Relaxed point defects in Sm6WMo5O18 (P21)

Each is one defect in a periodic cell, named by the atoms that it adds and removes. Nearby atoms may have rearranged, and its site needn't be the most stable one. Unless it was free, the lattice is the bulk crystal's, which may come from another functional.

One Mo vacancy (Mo19O72Sm24W4), relaxed in r2SCAN+U:
119
Lattice="0.0094 5.8725 -7.9358 0.0094 -5.8725 -7.9358 -16.4859 0 -15.8722" pbc="T T T"
O -14.42 0.29 -27.533
O -16.11 -1.661 -26.289
W -15.075 0.051 -25.718
O -13.464 -1.216 -25.165
O -14.094 1.691 -25.058
O -15.781 -0.302 -23.823
O -10.247 -0.342 -23.789
Sm -14.966 -2.579 -23.745
Sm -12.413 0.361 -23.741
Sm -14.974 3.525 -23.462
O -14.044 -3.952 -22.228
O -13.355 -1.096 -22.196
O -14.097 1.814 -22.11
O -13.269 4.676 -22.149
Mo -12.321 -2.904 -21.769
Mo -15.115 0.003 -21.818
Mo -9.559 -0.02 -21.801
Mo -12.302 2.893 -21.759
O -16.167 -1.826 -21.527
O -16.189 3.978 -21.376
O -10.578 -1.788 -21.28
O -11.285 1.08 -21.334
Sm -15.193 -3.472 -20.12
Sm -15.185 2.603 -19.891
Sm -12.32 5.466 -19.91
Sm -9.741 -3.339 -19.764
O -13.063 -2.64 -19.781
Sm -12.225 -0.413 -19.832
Sm -6.739 -0.393 -19.822
O -14.448 0.294 -19.806
O -8.909 0.299 -19.805
Sm -9.705 2.528 -19.797
O -13.002 3.213 -19.77
O -16.123 -1.679 -18.578
O -11.304 1.172 -18.382
O -11.384 -4.752 -18.309
O -10.732 -1.793 -18.303
O -5.118 -1.798 -18.301
O -5.809 1.142 -18.316
O -10.671 4.057 -18.301
W -15.131 -0.031 -17.898
Mo -4.081 0.01 -17.852
Mo -6.856 2.932 -17.851
Mo -12.44 -2.965 -17.776
Mo -6.863 -2.938 -17.846
Mo -9.647 -0.009 -17.818
Mo -12.363 2.899 -17.799
O -8.6 -4.075 -17.386
O -8.572 1.777 -17.371
O -7.924 -1.169 -17.334
O -14.106 1.67 -17.342
O -13.503 -1.192 -17.214
O -15.842 -0.267 -16.101
O -6.155 -3.257 -15.873
Sm -3.987 -2.535 -15.923
O -4.764 -0.295 -15.865
Sm -6.964 0.38 -15.867
O -6.189 2.618 -15.861
Sm -9.507 3.294 -15.858
O -11.681 -3.289 -15.824
Sm -9.525 -2.539 -15.835
O -10.363 -0.312 -15.847
Sm -1.443 0.404 -15.835
O -11.685 2.614 -15.817
Sm -12.616 0.376 -15.654
O -8.536 -4.106 -14.396
O -7.88 -1.139 -14.357
O -2.377 -1.129 -14.375
O -8.556 1.761 -14.386
O -7.865 4.71 -14.383
O -3.128 1.871 -14.323
Mo -6.848 -2.936 -13.891
Mo -9.615 -0.007 -13.884
Mo -4.094 0.008 -13.866
Mo -6.863 2.926 -13.869
O -0.507 1.295 -13.503
O -5.821 -4.724 -13.386
O -10.569 -1.85 -13.418
O -5.131 -1.776 -13.396
O -11.322 1.149 -13.382
O -5.81 1.143 -13.369
O -5.17 4.097 -13.358
Sm -1.079 -0.394 -12.079
O -2.037 3.27 -11.99
Sm -4.22 -3.308 -11.91
O -7.525 -2.635 -11.902
O -2.034 -2.611 -11.927
Sm -6.776 -0.39 -11.892
O -8.944 0.308 -11.892
O -3.336 0.31 -11.908
Sm -4.234 2.521 -11.9
O -7.563 3.251 -11.889
O -0.235 1.198 -10.519
O -5.127 -1.797 -10.382
O -5.798 1.16 -10.422
Mo -1.281 2.968 -9.985
Mo -1.348 -2.886 -9.95
Mo -9.648 -0.015 -9.916
Mo -4.072 0.005 -9.942
O -7.899 -1.14 -9.467
O -3 1.805 -9.467
O -2.34 4.754 -9.473
O -3.024 -4.08 -9.439
O -2.411 -1.164 -9.378
Sm -4.038 -2.538 -7.987
O -4.808 -0.312 -7.956
O -0.658 2.658 -7.985
O -0.736 -3.164 -7.928
Sm -6.995 0.388 -7.949
Sm -1.492 0.44 -7.937
O -3.131 1.757 -6.5
O -2.422 -1.182 -6.44
W -1.414 -2.899 -5.998
Mo -4.15 -0.005 -5.964
W -1.408 2.905 -5.992
O -0.421 1.067 -5.601
Sm -1.287 -0.343 -3.994
O -3.46 0.328 -3.977
O -0.258 1.234 -2.585
